Relaxed structures: HfS2 on WTe2

In the stack, the two sheets are strained by up to about 3% to share a cell.

The stack (Hf7S14Te14W7), relaxed in r2SCAN+rVV10:
42
Lattice="9.4865 0 0 4.7433 8.2156 0 0 0 24.0557" pbc="T T F"
Te 4.066 0.782 7.016
Te 10.164 1.956 7.016
Te 6.776 3.13 7.016
Te 3.388 4.303 7.016
Te 9.487 5.477 7.016
Te 6.099 6.651 7.016
Te 12.197 7.824 7.016
W 0 0 8.799
W 6.098 1.174 8.798
W 2.712 2.348 8.798
W 8.809 3.52 8.798
W 5.422 4.694 8.799
W 11.519 5.869 8.798
W 8.13 7.043 8.799
Te 4.065 0.783 10.586
Te 10.169 1.956 10.581
Te 6.776 3.126 10.584
Te 3.39 4.307 10.581
Te 9.484 5.476 10.574
Te 6.097 6.649 10.586
Te 12.195 7.827 10.584
S 5.732 0.952 14.157
S 9.115 2.127 14.162
S 3.018 3.297 14.163
S 6.408 4.477 14.159
S 9.799 5.648 14.17
S 13.187 6.819 14.158
S 7.086 7.996 14.158
Hf 0.31 0.17 15.618
Hf 3.698 1.344 15.62
Hf 7.086 2.517 15.62
Hf 10.475 3.691 15.619
Hf 4.376 4.866 15.619
Hf 7.763 6.038 15.619
Hf 11.152 7.212 15.619
S 7.763 0.561 17.075
S 1.664 1.734 17.075
S 5.054 2.909 17.074
S 8.44 4.081 17.074
S 11.83 5.255 17.075
S 5.731 6.43 17.076
S 9.12 7.605 17.074
